Relaxed structures: Fm-3m NiSi2(111) on P63/mmc WS2(0001)

3 cells of NiSi2(111) on 4 of WS2(0001), with [11-2] along [11-20]; the film is strained by −3.8% and −3.8% in the plane and +3.3% along its normal. The learned potential PET-MAD placed the film on the substrate, for up to three pairs of terminations. DFT then relaxed up to 6 Å on each side of the interface, with the rest of the substrate held and the rest of the film rigid, and the same atoms of each slab alone.

The interface (12 Ni, 32 S, 24 Si and 16 W atoms), relaxed in r2SCAN+rVV10:
84
Lattice="6.3348 0 0 -3.1674 5.4861 0 0 0 50.4" pbc="T T F"
S 1.585 0.913 7.405
S 4.752 0.913 7.405
S 0.001 3.656 7.405
S 3.169 3.656 7.405
W -0.001 1.827 8.967
W 3.167 1.827 8.967
W -1.584 4.57 8.967
W 1.583 4.57 8.967
S 1.584 0.914 10.529
S 4.751 0.914 10.529
S 0 3.657 10.529
S 3.168 3.657 10.529
S 0 1.829 13.582
S 3.167 1.829 13.582
S -1.584 4.572 13.582
S 1.584 4.572 13.582
W 1.584 0.914 15.143
W 4.751 0.914 15.143
W 0 3.657 15.143
W 3.167 3.657 15.143
S 0 1.829 16.705
S 3.167 1.829 16.705
S -1.584 4.572 16.705
S 1.584 4.572 16.705
S 1.584 0.914 19.791
S 4.751 0.914 19.791
S 0 3.657 19.791
S 3.167 3.657 19.791
W 0 1.829 21.353
W 3.167 1.829 21.353
W -1.584 4.572 21.353
W 1.584 4.572 21.353
S 1.584 0.914 22.915
S 4.751 0.914 22.915
S 0 3.657 22.915
S 3.167 3.657 22.915
S -0.001 1.825 25.928
S 3.163 1.828 25.933
S -1.584 4.564 25.933
S 1.587 4.571 25.933
W 1.58 0.906 27.491
W 4.748 0.915 27.491
W 0.005 3.654 27.491
W 3.166 3.654 27.5
S -0.001 1.825 29.048
S 3.16 1.824 29.061
S -1.58 4.563 29.061
S 1.585 4.575 29.063
Si 4.194 1.79 32.023
Si 1.039 3.628 32.024
Si -2.127 5.441 32.023
Ni -0.021 1.791 32.794
Ni 3.147 3.62 32.809
Ni -0.021 5.448 32.814
Si 2.09 1.791 33.563
Si -1.076 3.619 33.563
Si 2.091 5.449 33.562
Si -0.022 1.789 35.08
Si 3.146 3.618 35.086
Si -0.022 5.447 35.089
Ni 2.088 1.787 35.939
Ni -1.079 3.614 35.939
Ni 2.09 5.445 35.939
Si 4.199 1.785 36.763
Si 1.032 3.615 36.763
Si -2.135 5.443 36.763
Si 2.088 1.786 38.265
Si -1.079 3.615 38.265
Si 2.088 5.444 38.265
Ni 4.198 1.787 39.094
Ni 1.031 3.616 39.094
Ni -2.137 5.444 39.094
Si -0.024 1.787 39.958
Si 3.143 3.615 39.958
Si -0.024 5.444 39.958
Si 4.2 1.791 41.469
Si 1.033 3.62 41.469
Si -2.135 5.449 41.469
Ni -0.024 1.791 42.261
Ni 3.143 3.62 42.261
Ni -0.024 5.449 42.261
Si 2.088 1.792 43.081
Si -1.079 3.621 43.081
Si 2.089 5.45 43.081

The strained slab of Fm-3m NiSi2(111) alone (12 Ni and 24 Si atoms), relaxed in r2SCAN+rVV10:
36
Lattice="6.3348 0 0 -3.1674 5.4861 0 0 0 25.6" pbc="T T F"
Si 4.202 1.792 7.312
Si 1.035 3.62 7.312
Si -2.132 5.449 7.312
Ni -0.021 1.791 8.078
Ni 3.146 3.619 8.078
Ni -0.021 5.448 8.078
Si 2.09 1.791 8.844
Si -1.077 3.619 8.844
Si 2.09 5.448 8.844
Si -0.022 1.79 10.366
Si 3.146 3.618 10.366
Si -0.022 5.447 10.366
Ni 2.088 1.787 11.212
Ni -1.079 3.616 11.212
Ni 2.088 5.444 11.212
Si 4.199 1.786 12.044
Si 1.032 3.615 12.044
Si -2.135 5.444 12.044
Si 2.089 1.788 13.543
Si -1.079 3.616 13.543
Si 2.089 5.445 13.543
Ni 4.199 1.788 14.372
Ni 1.031 3.617 14.372
Ni -2.136 5.445 14.372
Si -0.024 1.788 15.236
Si 3.144 3.616 15.236
Si -0.024 5.445 15.236
Si 4.2 1.792 16.747
Si 1.033 3.621 16.747
Si -2.135 5.45 16.747
Ni -0.024 1.792 17.538
Ni 3.144 3.621 17.538
Ni -0.023 5.45 17.538
Si 2.089 1.794 18.358
Si -1.078 3.622 18.358
Si 2.089 5.451 18.358
